Relaxed structures from a DFT study of these cases:
- an O vacancy with added N near the interface of amorphous Al2O3 on amorphous InGaZn4O7
- an O vacancy near the interface of amorphous Al2O3 on amorphous InGaZn4O7

They can include metastable forms and reference structures, such as a clean host or a free molecule. Learned potentials proposed many of the starting structures, and made any amorphous part.

A periodic cell (Al52Ga11In11NO154Zn44, charge +1), relaxed in r2SCAN:
273
Lattice="11 0 0 0 11 0 0 0 25.5228" pbc="T T T"
Al 3.596 1.329 0.016
Zn 3.614 4.375 0.021
O 5.593 3.867 0.108
O 8.543 7.742 0.128
Zn 0.598 1.375 0.245
In 7.477 5.911 0.401
Zn 2.239 6.958 0.407
Zn 5.088 8.647 0.381
Ga 6.578 0.441 0.542
Zn 10.52 7.861 0.464
Al 10.574 4.496 0.637
O 6.947 9.668 0.583
N 8.676 4.238 0.794
O 3.213 8.84 0.754
Zn 8.743 2.136 1.3
O 3.065 5.597 1.405
O 6.058 7.166 1.388
O 4.006 1.841 1.663
O 10.528 1.557 1.884
O 0.969 7.565 2.039
O 6.912 1.369 2.091
In 7.813 8.424 2.13
In 5.76 3.17 2.229
O 8.085 3.884 2.2
O 0.059 4.461 2.355
Zn 4.517 6.511 2.383
Zn 2.428 8.89 2.639
Zn 1.513 5.714 2.676
O 8.909 6.729 2.749
Zn 10.851 10.883 2.824
O 9.604 9.427 2.887
O 1.781 10.68 2.975
Ga 3.143 0.939 3.058
Zn 0.429 2.714 3.3
O 4.991 4.864 3.271
Zn 10.542 7.722 3.521
O 3.877 7.907 3.609
O 7.02 9.592 3.628
In 9.171 4.881 3.743
O 2.29 2.41 3.849
O 4.503 10.995 3.831
Zn 6.401 0.643 3.867
O 5.619 2.541 4.351
Zn 5.356 8.951 4.447
O 2.113 5.456 4.517
Ga 8.729 10.023 4.568
In 3.565 3.816 4.688
O 10.371 0.16 4.801
O 10.327 3.321 4.834
Zn 5.855 5.746 4.795
O 0.999 8.36 4.814
Zn 2.704 7.316 5.099
O 10.124 6.245 5.172
O 7.759 0.438 5.343
O 7.673 5.036 5.272
Zn 1.034 10.283 5.344
O 6.416 7.386 5.561
Zn 4.361 0.501 5.712
O 9.031 8.6 5.699
In 0.541 4.79 5.833
Zn 9.538 1.592 5.921
Ga 8.193 6.876 5.921
O 4.781 4.674 6.081
O 2.515 0.229 6.204
In 6.562 3.246 6.18
O 5.16 9.761 6.203
In 10.825 7.879 6.603
O 2.005 3.563 6.709
O 3.34 7.744 6.856
Zn 6.736 10.818 6.907
O 5.464 1.474 7.018
Zn 1.633 1.651 7.066
O 8.274 2.438 7.159
Zn 5.445 8.168 7.255
O 0.812 9.504 7.404
Zn 2.897 9.6 7.424
O 0.703 6.148 7.506
O 10.807 1.498 7.602
O 8.831 6.935 7.734
Zn 4.774 5.122 7.97
O 6.343 4.047 8.206
Zn 2.461 6.797 8.261
O 6.838 9.622 8.42
Zn 9.784 2.869 8.549
O 5.666 6.767 8.538
Zn 4.317 1.187 8.564
Ga 2.08 3.838 8.571
Zn 0.107 10.835 8.623
Zn 7.062 2.35 8.791
O 2.66 2.122 8.944
Zn 7.378 5.637 8.859
O 3.924 10.303 8.925
Zn 10.333 5.726 8.972
O 3.229 5.127 9.156
In 8.421 8.516 9.182
O 8.876 4.479 9.332
O 0.489 4 9.446
O 9.586 10.158 9.696
O 5.749 1.406 9.93
O 2.401 7.743 9.878
O 8.628 2.053 10.072
Zn 5.752 10.225 10.056
O 1.22 10.971 10.241
O 10.463 7.173 10.258
O 7.574 7.072 10.424
Zn 5.572 7.289 10.399
In 2.898 9.622 10.689
Ga 8.611 0.383 10.818
In 2.17 1.707 11.001
Ga 8.465 3.691 11.095
Ga 1.104 7.287 11.068
Zn 3.498 5.136 11.221
O 4.811 8.852 11.25
O 6.639 3.921 11.314
O 7.235 10.343 11.318
Ga 5.45 2.484 11.375
Zn 0.452 4.401 11.402
Zn 10.845 10.02 11.41
O 3.755 3.216 11.606
Zn 9.012 6.954 11.744
O 3.514 0.327 11.808
O 9.643 4.949 11.836
O 4.962 6.159 11.944
O 1.726 5.789 12.056
O 1.22 8.831 12.062
O 9.806 0.426 12.204
O 0.744 2.656 12.181
Zn 6.491 5.309 12.743
O 9.404 8.643 12.673
O 8.447 2.645 12.862
Zn 4.728 7.851 12.977
Zn 7.75 9.589 13.012
O 5.649 1.612 13.101
Ga 10.179 1.998 13.143
Al 4.134 0.545 13.413
O 8.007 6.227 13.598
Zn 0.019 8.602 13.694
Zn 9.681 5.295 13.785
Zn 4.248 3.305 13.932
O 3.008 7.538 13.89
Al 1.993 6.086 14.027
Ga 7.086 2.438 14.078
O 6.33 8.32 14.102
Zn 1.556 2.666 14.173
O 0.22 6.676 14.236
O 3.194 1.671 14.281
O 6.128 4.076 14.29
O 2.653 4.427 14.254
O 4.213 9.987 14.321
O 10.499 3.713 14.37
O 0.177 1.258 14.456
O 7.186 10.642 14.584
Al 7.566 7.313 14.941
Al 2.845 8.934 14.941
O 1.225 9.638 14.861
Al 5.771 9.763 15.229
Al 0.338 0.001 15.584
O 7.754 1.901 15.726
Al 8.108 0.2 15.942
O 9.023 7.805 15.853
O 9.676 10.412 15.942
Al 5.829 4.759 16.01
O 4.307 5.702 15.992
O 1.81 6.037 16.032
O 4.518 3.255 16.117
Al 10.684 3.747 16.09
Al 2.931 4.41 16.144
Al 0.152 6.709 16.062
O 6.829 6.35 16.21
O 1.418 3.264 16.317
O 5.255 0.171 16.543
O 10.035 5.403 16.527
O 3.154 8.428 16.597
O 6.358 8.933 16.686
O 7.31 4.134 16.946
Al 9.693 8.967 16.967
O 0.82 0.531 17.117
Al 4.734 1.793 17.067
O 0.292 8.195 17.082
O 9.775 2.821 17.22
Al 8.407 5.444 17.388
Al 3.415 6.51 17.354
Al 7.854 2.512 17.499
Al 1.498 2.01 17.599
O 7.692 0.093 17.701
Al 6.33 7.501 17.765
Al 1.886 8.672 17.832
O 3.034 4.714 17.931
O 3.192 1.568 17.952
Al 6.026 10.292 17.962
O 6.071 2.329 18.173
O 4.941 6.591 18.398
O 7.708 6.66 18.508
O 2.36 7.204 18.629
O 9.428 9.471 18.658
O 2.191 10.046 18.861
O 0.931 2.917 19.042
Al 10.066 3.125 19.031
O 9.1 4.632 18.991
O 5.89 8.854 19.047
O 8.685 1.958 19.135
Al 8.88 0.18 19.215
O 5.037 0.167 19.331
Al 3.28 0.377 19.265
Al 2.514 4.226 19.5
Al 5.662 3.087 19.692
O 6.371 4.694 19.97
O 1.095 5.295 20.046
Al 8.101 5.688 20.004
Al 5.12 5.937 20.023
O 3.869 3.076 20.108
Al 9.943 8.534 20.053
O 10.638 0.316 20.239
O 0.671 8.432 20.157
Al 1.952 6.989 20.335
O 9.266 7.024 20.425
Al 1.136 10.166 20.421
Al 4.944 8.652 20.532
O 7.699 10.802 20.524
O 3.524 5.55 20.634
O 2.396 0.443 20.814
Al 6.054 0.347 20.872
O 3.229 8.314 20.991
O 5.851 2.08 21.145
O 10.244 3.154 21.143
O 5.781 7.165 21.138
Al 0.62 4.369 21.413
O 9.497 9.21 21.631
O 5.217 9.977 21.64
Al 10.701 1.402 21.682
O 8.31 5.442 21.825
Al 4.191 2.612 21.853
O 2.172 3.739 22.064
O 1.764 6.596 22.149
Al 8.986 7.185 22.169
Al 8.348 10.45 22.183
Al 9.125 4.066 22.428
O 0.868 10.116 22.367
O 9.188 1.097 22.501
Al 3.246 5.321 22.526
Al 2.281 0.323 22.613
O 3.898 1.137 22.811
O 4.698 4.045 22.827
Al 2.896 8.028 22.767
O 6.774 0.302 22.934
O 0.996 1.663 22.934
O 10.748 4.779 22.922
Al 5.915 7.225 23.006
O 7.606 7.881 22.966
O 4.158 6.81 23.154
O 10.386 7.462 23.235
O 7.704 3.325 23.323
Al 10.542 9.286 23.355
Al 5.005 10.529 23.371
O 3.187 9.794 23.479
Al 7.871 1.569 23.56
Al 0.718 6.3 23.706
Al 1.552 3.299 23.836
Al 6.116 4.165 23.912
O 8.89 9.937 23.869
O 2.201 5.08 24.113
O 6.492 5.853 24.061
O 5.731 8.843 24.056
O 1.863 7.794 24.266
Al 7.648 8.87 24.519
O 2.933 2.742 24.811
Al 2.068 9.537 25.015
O 5.012 0.367 25.067
O 0.263 3.189 25.15
O 0.242 9.493 25.071
O 7.957 1.339 25.25
O 2.144 0.307 25.432
O 0.06 6.019 25.418

A periodic cell (Al52Ga11In11NO154Zn44, charge +1), relaxed in r2SCAN:
273
Lattice="11 0 0 0 11 0 0 0 25.5228" pbc="T T T"
O 2.185 0.309 0.036
Zn 3.575 4.396 0.04
Al 3.619 1.351 0.07
Zn 0.541 1.283 0.22
O 5.527 3.906 0.188
O 8.562 7.778 0.19
Al 10.721 4.506 0.426
Zn 2.237 6.963 0.371
Zn 10.511 7.911 0.421
Zn 5.093 8.632 0.384
Ga 6.641 0.501 0.515
In 7.538 5.83 0.642
O 6.987 9.726 0.594
O 3.208 8.818 0.79
Zn 8.612 2.309 1.444
O 2.991 5.607 1.437
O 6.028 7.193 1.456
O 3.954 1.873 1.729
O 10.423 1.557 1.858
O 6.866 1.36 2.128
O 7.762 3.966 2.133
O 0.883 7.587 2.066
In 7.76 8.462 2.132
O 10.911 4.456 2.208
In 5.702 3.195 2.29
Zn 4.468 6.507 2.389
Zn 1.388 5.704 2.624
O 8.745 6.644 2.642
Zn 2.367 8.883 2.632
Zn 10.735 10.897 2.811
O 9.553 9.377 2.969
Ga 3.059 0.942 3.071
O 1.685 10.664 3.064
Zn 0.339 2.75 3.215
O 4.861 4.871 3.349
Zn 10.467 7.654 3.502
O 3.806 7.9 3.633
In 8.956 4.821 3.666
O 6.968 9.592 3.678
O 2.168 2.407 3.849
O 4.416 10.966 3.84
Zn 6.328 0.61 3.851
O 5.487 2.489 4.405
Zn 5.276 8.947 4.444
O 1.971 5.466 4.486
Ga 8.675 10.012 4.618
In 3.428 3.832 4.695
O 10.305 0.163 4.813
O 10.198 3.348 4.75
O 0.937 8.356 4.829
Zn 5.732 5.759 4.854
O 9.967 6.29 5.09
Zn 2.627 7.305 5.099
Zn 1.05 10.309 5.21
O 7.559 5.022 5.292
O 7.701 0.447 5.372
O 6.348 7.389 5.601
Zn 4.327 0.542 5.705
In 0.389 4.814 5.776
O 8.924 8.638 5.823
Zn 9.451 1.578 5.921
Ga 8.13 6.858 5.933
O 4.664 4.645 6.117
O 2.475 0.239 6.185
In 6.467 3.241 6.171
O 5.099 9.77 6.207
In 10.767 7.936 6.585
O 1.861 3.575 6.664
O 3.309 7.75 6.856
Zn 6.677 10.801 6.921
Zn 1.542 1.647 7.011
O 5.428 1.455 7.06
O 8.209 2.467 7.151
Zn 5.384 8.186 7.279
O 0.609 6.173 7.444
O 0.786 9.508 7.429
Zn 2.82 9.613 7.427
O 10.722 1.493 7.58
O 8.736 6.875 7.753
Zn 4.698 5.1 7.994
O 6.283 4.042 8.215
Zn 2.377 6.789 8.228
O 6.738 9.552 8.413
Ga 2 3.827 8.527
O 5.608 6.746 8.533
Zn 4.251 1.183 8.587
Zn 9.74 2.875 8.556
Zn 0.061 10.841 8.619
Zn 7.01 2.338 8.784
O 2.573 2.103 8.885
Zn 7.321 5.623 8.862
Zn 10.261 5.73 8.94
O 3.876 10.29 8.931
O 3.135 5.122 9.131
In 8.376 8.491 9.179
O 8.811 4.473 9.341
O 0.41 4.008 9.402
O 9.521 10.154 9.659
O 2.356 7.736 9.847
O 5.713 1.387 9.932
O 8.572 2.044 10.058
Zn 5.696 10.213 10.072
O 10.414 7.167 10.237
O 1.17 10.964 10.24
O 7.524 7.055 10.424
Zn 5.52 7.259 10.4
In 2.846 9.601 10.7
Ga 8.566 0.374 10.803
In 2.148 1.693 10.98
Ga 1.063 7.269 11.04
Ga 8.426 3.676 11.108
Zn 3.459 5.105 11.238
O 4.776 8.831 11.241
O 6.602 3.914 11.324
O 7.203 10.31 11.3
Ga 5.415 2.479 11.381
Zn 0.411 4.398 11.369
Zn 10.788 9.995 11.403
O 3.708 3.183 11.484
Zn 8.972 6.94 11.747
O 3.495 0.307 11.802
O 9.609 4.939 11.83
O 4.937 6.139 11.941
O 1.693 5.776 12.023
O 1.187 8.816 12.03
O 0.719 2.661 12.143
O 9.768 0.426 12.175
O 9.401 8.659 12.623
Zn 6.473 5.301 12.764
O 8.445 2.638 12.86
Zn 4.742 7.839 12.992
Zn 7.74 9.582 13.016
O 5.641 1.62 13.107
Ga 10.179 1.99 13.127
Al 4.127 0.53 13.408
O 8.006 6.237 13.592
Zn 0.006 8.588 13.683
Zn 9.666 5.274 13.789
O 3.003 7.532 13.855
Al 1.991 6.074 14.009
Ga 7.109 2.421 14.103
Zn 1.571 2.685 14.137
Zn 4.309 3.265 14.058
O 6.349 8.326 14.092
O 2.72 4.431 14.197
O 0.201 6.67 14.195
O 3.195 1.665 14.269
O 6.182 4.074 14.317
O 4.229 9.978 14.322
O 0.213 1.229 14.388
O 10.512 3.708 14.376
O 7.208 10.646 14.586
O 1.236 9.615 14.824
Al 2.857 8.913 14.932
Al 7.577 7.313 14.963
Al 5.789 9.766 15.248
Al 0.366 10.991 15.542
O 7.797 1.894 15.748
O 9.066 7.815 15.82
O 9.709 10.416 15.942
Al 8.128 0.185 15.964
Al 5.888 4.779 16.046
O 4.337 5.701 15.987
O 1.794 6.005 15.95
Al 0.158 6.718 16.029
O 4.584 3.251 16.137
Al 10.746 3.765 16.099
Al 2.946 4.45 16.121
O 1.486 3.254 16.235
O 6.817 6.375 16.218
O 5.321 0.162 16.542
O 10.088 5.41 16.56
O 3.186 8.405 16.579
O 6.387 8.907 16.69
O 0.902 0.531 17.047
O 7.386 4.152 16.97
Al 9.728 8.963 16.965
Al 4.829 1.788 17.092
O 0.329 8.189 17.06
O 9.843 2.854 17.235
Al 3.518 6.5 17.399
Al 1.609 1.997 17.513
Al 7.948 2.526 17.52
Al 8.537 5.369 17.524
O 7.731 0.035 17.714
Al 6.419 7.463 17.789
Al 1.92 8.649 17.822
O 3.278 1.539 17.926
O 3.056 4.736 17.906
Al 6.076 10.254 17.971
O 6.153 2.336 18.196
O 5.028 6.548 18.424
O 7.785 6.609 18.554
O 2.425 7.198 18.622
O 9.464 9.434 18.662
O 2.212 10.037 18.827
O 1.088 2.942 18.908
O 8.772 1.91 19.1
Al 10.19 3.074 19.094
O 9.172 4.582 19.079
O 5.963 8.825 19.067
Al 8.93 0.147 19.237
Al 3.319 0.348 19.24
O 5.079 0.137 19.319
Al 2.504 4.182 19.456
Al 5.734 3.102 19.713
O 6.451 4.697 20.047
O 3.933 3.114 20.092
O 1.143 5.285 20.065
Al 8.182 5.627 20.138
Al 5.189 5.938 20.077
O 0.719 8.406 20.135
Al 9.992 8.509 20.06
O 10.667 0.247 20.261
Al 2.021 6.96 20.33
Al 1.179 10.137 20.412
O 9.326 7 20.467
O 3.567 5.59 20.64
Al 5.022 8.656 20.567
O 7.743 10.81 20.557
O 2.437 0.424 20.783
Al 6.09 0.353 20.852
O 10.533 3.022 20.935
O 3.289 8.353 20.979
O 5.894 2.076 21.147
O 5.84 7.172 21.187
Al 0.588 4.341 21.412
O 9.512 9.19 21.65
Al 10.738 1.423 21.666
O 5.291 9.994 21.665
Al 4.237 2.641 21.844
O 8.355 5.544 22.011
O 2.203 3.748 22.059
O 1.816 6.644 22.142
Al 9.01 7.298 22.19
Al 8.392 10.489 22.228
O 0.952 10.052 22.355
O 9.229 1.132 22.528
Al 3.283 5.345 22.512
Al 2.346 0.312 22.573
O 3.953 1.146 22.768
O 4.71 4.088 22.82
Al 2.941 8.079 22.751
O 1.062 1.605 22.94
O 10.802 4.805 22.941
O 6.833 0.329 23.016
O 7.619 7.939 23.014
Al 5.947 7.236 23.078
O 4.181 6.85 23.16
Al 8.978 4.58 23.304
O 10.418 7.489 23.287
O 7.561 3.385 23.431
Al 10.605 9.311 23.368
Al 5.063 10.579 23.392
O 3.24 9.845 23.506
Al 7.905 1.656 23.572
Al 0.794 6.336 23.647
Al 1.653 3.243 23.784
O 8.956 9.952 23.9
Al 6.033 4.236 24.006
O 2.264 5.09 24.104
O 5.744 8.881 24.101
O 6.464 5.91 24.206
O 1.905 7.853 24.248
Al 7.689 8.897 24.556
O 3.044 2.734 24.763
Al 2.119 9.57 25.026
O 5.043 0.42 25.097
O 0.434 3.119 25.143
O 0.291 9.557 25.09
N 9.078 4.78 25.163
O 8.028 1.472 25.3
O 0.275 6.106 25.424

A periodic cell (Al52Ga11In11NO154Zn44, charge +1), relaxed in r2SCAN:
273
Lattice="11 0 0 0 11 0 0 0 25.5228" pbc="T T T"
O 2.21 0.272 0.072
Zn 0.352 0.952 0.132
Al 3.598 1.334 0.081
Al 0.108 4.392 0.136
O 5.526 3.744 0.207
O 8.599 7.939 0.226
Zn 3.569 4.099 0.414
Ga 6.654 0.599 0.513
Zn 10.539 8.039 0.515
Zn 5.193 8.797 0.484
O 6.983 9.817 0.59
In 7.723 5.926 0.704
O 3.286 8.762 0.711
O 3.191 5.733 1.277
Zn 8.708 2.316 1.462
O 6.112 7.263 1.456
O 3.921 1.969 1.71
O 10.451 1.51 1.864
O 0.386 4.378 1.865
O 0.801 7.643 1.999
O 6.921 1.399 2.14
O 7.845 4.012 2.065
In 7.789 8.537 2.157
In 5.804 3.229 2.34
Zn 1.52 5.843 2.4
Zn 4.577 6.577 2.412
Zn 2.358 8.855 2.533
O 8.758 6.644 2.595
Zn 10.779 10.932 2.918
O 9.569 9.398 3.012
O 1.728 10.645 3.026
Ga 3.065 0.957 3.061
Zn 0.441 2.833 3.059
O 4.887 4.902 3.332
Zn 10.499 7.675 3.525
O 3.809 7.95 3.585
In 8.89 4.871 3.709
O 6.971 9.621 3.693
O 4.461 0.022 3.796
Zn 6.375 0.648 3.875
O 2.2 2.409 3.864
O 1.996 5.52 4.344
O 5.577 2.531 4.397
Zn 5.251 9.011 4.445
O 10.28 3.498 4.541
In 3.419 3.876 4.675
Ga 8.676 10.019 4.658
O 0.939 8.364 4.824
O 10.322 0.158 4.876
Zn 5.718 5.788 4.887
O 9.938 6.354 5.073
Zn 2.636 7.325 5.056
O 7.544 5.052 5.325
Zn 1.063 10.292 5.287
O 7.696 0.436 5.411
O 6.364 7.429 5.571
Zn 4.34 0.588 5.674
In 0.428 4.886 5.672
O 8.926 8.678 5.888
Zn 9.434 1.486 6.021
Ga 8.13 6.903 5.964
O 4.648 4.665 6.108
O 2.497 0.283 6.163
In 6.481 3.259 6.204
O 5.034 9.787 6.22
O 1.849 3.62 6.62
In 10.782 7.958 6.604
O 3.3 7.729 6.811
Zn 6.637 10.797 6.939
O 5.435 1.478 7.041
Zn 1.552 1.684 6.976
O 8.255 2.518 7.147
Zn 5.393 8.169 7.258
O 0.61 6.174 7.407
O 0.84 9.532 7.399
Zn 2.934 9.628 7.367
O 10.758 1.498 7.607
O 8.746 6.882 7.767
Zn 4.695 5.119 7.997
O 6.264 4.043 8.222
Zn 2.379 6.816 8.207
O 6.763 9.583 8.425
Ga 1.987 3.86 8.488
O 5.606 6.759 8.539
Zn 4.264 1.212 8.57
Zn 9.76 2.894 8.556
Zn 0.108 10.838 8.618
Zn 7.039 2.366 8.796
O 2.59 2.149 8.865
Zn 7.313 5.633 8.868
Zn 10.252 5.736 8.915
O 3.888 10.325 8.926
O 3.122 5.139 9.125
In 8.375 8.511 9.181
O 8.806 4.48 9.348
O 0.41 4.024 9.388
O 9.556 10.153 9.666
O 2.368 7.751 9.832
O 5.723 1.398 9.923
O 8.598 2.046 10.065
Zn 5.711 10.234 10.069
O 10.434 7.163 10.222
O 1.196 10.981 10.242
O 7.532 7.078 10.435
Zn 5.531 7.29 10.393
In 2.867 9.619 10.679
Ga 8.588 0.373 10.802
In 2.17 1.714 10.953
Ga 1.081 7.276 11.022
Ga 8.441 3.687 11.098
Zn 3.474 5.116 11.199
O 6.619 3.908 11.331
O 4.778 8.85 11.251
O 7.216 10.332 11.315
Ga 5.432 2.476 11.373
Zn 0.42 4.407 11.35
Zn 10.818 10.009 11.394
O 3.731 3.196 11.523
Zn 8.992 6.943 11.727
O 3.498 0.327 11.805
O 9.623 4.949 11.829
O 4.942 6.14 11.931
O 1.705 5.782 12.017
O 1.198 8.815 12.025
O 0.738 2.669 12.134
O 9.787 0.419 12.184
O 9.396 8.638 12.642
Zn 6.477 5.311 12.744
O 8.462 2.643 12.865
Zn 4.741 7.837 12.971
Zn 7.746 9.58 13.011
O 5.65 1.621 13.111
Ga 10.195 1.99 13.11
Al 4.131 0.534 13.407
O 8.003 6.222 13.601
Zn 0.013 8.573 13.661
Zn 9.669 5.278 13.776
O 3.01 7.527 13.85
Zn 4.313 3.273 13.989
Al 2.001 6.073 13.976
Ga 7.116 2.429 14.09
Zn 1.585 2.686 14.107
O 6.327 8.3 14.121
O 2.732 4.438 14.194
O 0.222 6.66 14.207
O 3.209 1.669 14.287
O 6.188 4.077 14.308
O 4.224 9.982 14.323
O 0.219 1.246 14.393
O 10.527 3.719 14.36
O 7.201 10.611 14.603
O 1.232 9.602 14.817
Al 2.857 8.911 14.913
Al 7.579 7.301 14.954
Al 5.775 9.742 15.252
Al 0.368 10.985 15.518
O 7.775 1.882 15.751
O 9.039 7.83 15.828
O 9.712 10.429 15.947
Al 8.12 0.177 15.96
Al 5.895 4.761 16.028
O 4.369 5.707 15.984
O 1.83 6.006 15.972
Al 0.186 6.695 16.03
O 4.588 3.251 16.119
Al 10.744 3.766 16.078
Al 2.973 4.44 16.092
O 1.49 3.258 16.216
O 6.88 6.349 16.254
O 5.307 0.149 16.552
O 10.081 5.412 16.555
O 3.19 8.396 16.562
O 6.327 8.888 16.722
Al 9.736 8.964 16.945
O 0.932 0.494 17.026
O 7.371 4.133 16.973
Al 4.828 1.786 17.065
O 0.327 8.172 17.054
O 9.846 2.842 17.21
Al 3.511 6.495 17.372
Al 1.611 1.977 17.456
Al 7.944 2.524 17.512
Al 8.484 5.408 17.475
O 7.715 0.011 17.712
Al 6.404 7.462 17.806
Al 1.922 8.63 17.788
O 3.278 1.554 17.924
O 3.087 4.717 17.889
Al 6.056 10.236 17.98
O 6.128 2.332 18.206
O 5.012 6.56 18.434
O 7.76 6.615 18.588
O 2.429 7.191 18.616
O 9.468 9.425 18.648
O 2.21 10.004 18.807
O 1.083 2.921 18.855
O 9.154 4.58 19.046
O 8.785 1.899 19.081
Al 10.183 3.082 19.051
O 5.949 8.816 19.126
Al 8.914 0.133 19.209
Al 3.308 0.326 19.199
O 5.061 0.13 19.313
Al 2.45 4.111 19.367
Al 5.679 3.123 19.697
O 6.415 4.702 20.04
Al 9.989 8.492 20.038
O 1.188 5.258 20.051
Al 8.185 5.62 20.119
Al 5.2 5.972 20.084
O 0.716 8.368 20.139
O 10.683 0.227 20.247
O 3.868 3.134 20.156
Al 2.026 6.938 20.319
Al 1.187 10.103 20.384
O 9.36 6.97 20.463
O 7.715 10.852 20.532
Al 4.987 8.67 20.619
O 3.585 5.645 20.655
O 2.472 0.364 20.758
Al 6.064 0.369 20.828
O 10.58 3.04 20.885
O 3.249 8.328 21.037
O 5.873 2.094 21.135
O 5.73 7.179 21.313
Al 0.567 4.391 21.417
Al 10.739 1.442 21.599
O 9.436 9.215 21.588
O 5.275 10.027 21.682
Al 4.275 2.622 21.881
O 8.195 5.618 21.982
O 2.142 3.875 22.242
O 1.802 6.56 22.217
Al 8.944 7.353 22.15
Al 8.375 10.557 22.194
O 0.994 9.947 22.316
Al 3.304 5.335 22.402
Al 2.366 0.25 22.534
O 9.229 1.186 22.479
O 3.944 1.132 22.789
O 1.107 1.541 22.808
O 10.634 4.933 22.788
Al 2.77 8.106 22.766
O 4.686 4.108 22.856
O 6.839 0.388 23.024
O 7.6 7.942 23.082
Al 5.928 7.251 23.182
O 10.381 7.574 23.197
Al 8.903 4.706 23.276
Al 10.585 9.352 23.326
O 4.038 6.808 23.385
Al 5.074 10.592 23.413
O 7.586 3.459 23.524
O 3.208 9.805 23.522
Al 7.948 1.713 23.583
Al 0.599 6.333 23.657
Al 1.569 3.088 23.807
O 8.955 10.013 23.851
Al 6.005 4.237 24.091
O 5.715 8.903 24.114
O 6.427 5.914 24.31
O 1.744 7.814 24.317
O 1.569 4.941 24.558
Al 7.706 8.972 24.569
O 2.998 2.732 24.773
O 0.188 2.77 24.935
O 0.274 9.722 25.049
O 5.044 0.441 25.109
N 9.34 5.092 25.092
Al 2.118 9.549 25.069
O 8.082 1.498 25.302
O 10.517 6.089 25.271
Zn 3.102 6.833 25.281
